Relaxed structures from a DFT study of these cases:
- an α-In2Se3-type monolayer of Ga2Se3 in its polar form; the polar form is taken with its fourfold metal below and sixfold above
- an α-In2Se3-type monolayer of Ga2Se3 at the transition state of uniform polarization reversal; the polar form is taken with its fourfold metal below and sixfold above

They can include metastable forms, forms that only their symmetry keeps from distorting, and reference structures, such as a clean host or a free molecule. Many lattices were held, and may come from another functional.

A free-standing sheet (2 Ga and 3 Se atoms), relaxed in r2SCAN+rVV10:
5
Lattice="3.2702 -1.8881 0 3.2702 1.8881 0 0 0 21" pbc="T T F"
Se 3.271 1.887 7.362
Ga 2.18 -0.001 8.494
Se 2.181 -0.001 10.817
Ga 4.36 0.001 12.418
Se 3.27 -1.887 13.651

A free-standing sheet (2 Ga and 3 Se atoms), relaxed in r2SCAN+rVV10:
5
Lattice="3.2702 -1.8881 0 3.2702 1.8881 0 0 0 21" pbc="T T F"
Se 5.232 0 7.518
Ga 0.872 0 8.726
Se 3.052 0 10.5
Ga 5.232 0 12.274
Se 0.872 0 13.482

A free-standing sheet (2 Ga and 3 Se atoms), relaxed in r2SCAN+rVV10:
5
Lattice="3.2702 -1.8881 0 3.2702 1.8881 0 0 0 21" pbc="T T F"
Se 2.573 -1.205 7.283
Ga 1.448 0.695 8.432
Se 2.466 0.338 10.5
Ga 4.918 -0.846 12.568
Se 3.856 1.017 13.717

A free-standing sheet (2 Ga and 3 Se atoms), relaxed in r2SCAN+rVV10 while held at one point of the path of reversal:
5
Lattice="3.2702 -1.8881 0 3.2702 1.8881 0 0 0 21" pbc="T T F"
Se 2.583 -1.205 7.285
Ga 1.455 0.691 8.435
Se 2.49 0.387 10.505
Ga 4.895 -0.87 12.576
Se 3.838 0.998 13.724

A free-standing sheet (2 Ga and 3 Se atoms), relaxed in PBEsol with the lattice free:
5
Lattice="3.2657 -1.8855 0 3.2657 1.8855 0 0 0 21" pbc="T T F"
Se 0 0 7.371
Ga 2.177 0 8.517
Se 2.177 0 10.851
Ga 4.354 0 12.429
Se 0 0 13.671

A free-standing sheet (2 Ga and 3 Se atoms), relaxed in PBEsol:
5
Lattice="3.2657 -1.8855 0 3.2657 1.8855 0 0 0 21" pbc="T T F"
Se 3.266 1.882 7.356
Ga 2.178 -0.003 8.502
Se 2.177 0 10.835
Ga 4.353 0.003 12.414
Se 3.265 -1.882 13.656

A free-standing sheet (2 Ga and 3 Se atoms), relaxed in PBEsol:
5
Lattice="3.2657 -1.8855 0 3.2657 1.8855 0 0 0 21" pbc="T T F"
Se 5.225 0 7.523
Ga 0.871 0 8.74
Se 3.048 0 10.5
Ga 5.225 0 12.26
Se 0.871 0 13.477

A free-standing sheet (2 Ga and 3 Se atoms), relaxed in PBEsol:
5
Lattice="3.2657 -1.8855 0 3.2657 1.8855 0 0 0 21" pbc="T T F"
Se 2.535 -1.239 7.299
Ga 1.408 0.658 8.461
Se 2.508 0.312 10.5
Ga 4.924 -0.794 12.539
Se 3.864 1.064 13.701

A free-standing sheet (2 Ga and 3 Se atoms), relaxed in PBEsol while held at one point of the path of reversal:
5
Lattice="3.2657 -1.8855 0 3.2657 1.8855 0 0 0 21" pbc="T T F"
Se 2.531 -1.264 7.305
Ga 1.403 0.623 8.47
Se 2.546 0.378 10.504
Ga 4.907 -0.8 12.543
Se 3.853 1.063 13.703

A free-standing sheet (2 Ga and 3 Se atoms), relaxed in LDA with the lattice free:
5
Lattice="3.2351 -1.8678 0 3.2351 1.8678 0 0 0 21" pbc="T T F"
Se 0 0 7.394
Ga 2.157 0 8.531
Se 2.157 0 10.848
Ga 4.314 0 12.415
Se 0 0 13.65

A free-standing sheet (2 Ga and 3 Se atoms), relaxed in LDA:
5
Lattice="3.2351 -1.8678 0 3.2351 1.8678 0 0 0 21" pbc="T T F"
Se 0.001 -0.001 7.378
Ga 2.158 -0.001 8.515
Se 2.157 0 10.832
Ga 4.313 0.001 12.398
Se 3.234 -1.867 13.634

A free-standing sheet (2 Ga and 3 Se atoms), relaxed in LDA:
5
Lattice="3.2351 -1.8678 0 3.2351 1.8678 0 0 0 21" pbc="T T F"
Se 5.176 0 7.54
Ga 0.863 0 8.753
Se 3.019 0 10.5
Ga 5.176 0 12.247
Se 0.863 0 13.46

A free-standing sheet (2 Ga and 3 Se atoms), relaxed in LDA:
5
Lattice="3.2351 -1.8678 0 3.2351 1.8678 0 0 0 21" pbc="T T F"
Se 2.495 -1.247 7.329
Ga 1.381 0.63 8.483
Se 2.495 0.303 10.5
Ga 4.89 -0.763 12.517
Se 3.837 1.078 13.671

A free-standing sheet (2 Ga and 3 Se atoms), relaxed in LDA while held at one point of the path of reversal:
5
Lattice="3.2351 -1.8678 0 3.2351 1.8678 0 0 0 21" pbc="T T F"
Se 2.49 -1.273 7.336
Ga 1.374 0.594 8.493
Se 2.533 0.367 10.504
Ga 4.873 -0.767 12.52
Se 3.827 1.08 13.673
